Relaxed crystal structures

La7Mg (Fm-3m), relaxed in r2SCAN:
{"group": "Fm-3m", "cell": {"a": 10.384}, "sites": [["Mg", "4a", 0, 0, 0], ["La", "4b", 0.5, 0.5, 0.5], ["La", "24d", 0, 0.25, 0.25]]}

La5Mg (P4/mmm), relaxed in r2SCAN:
{"group": "P4/mmm", "cell": {"a": 3.838, "c": 14.816}, "sites": [["Mg", "1a", 0, 0, 0], ["La", "2h", 0.5, 0.5, 0.1458], ["La", "2g", 0, 0, 0.3229], ["La", "1d", 0.5, 0.5, 0.5]]}
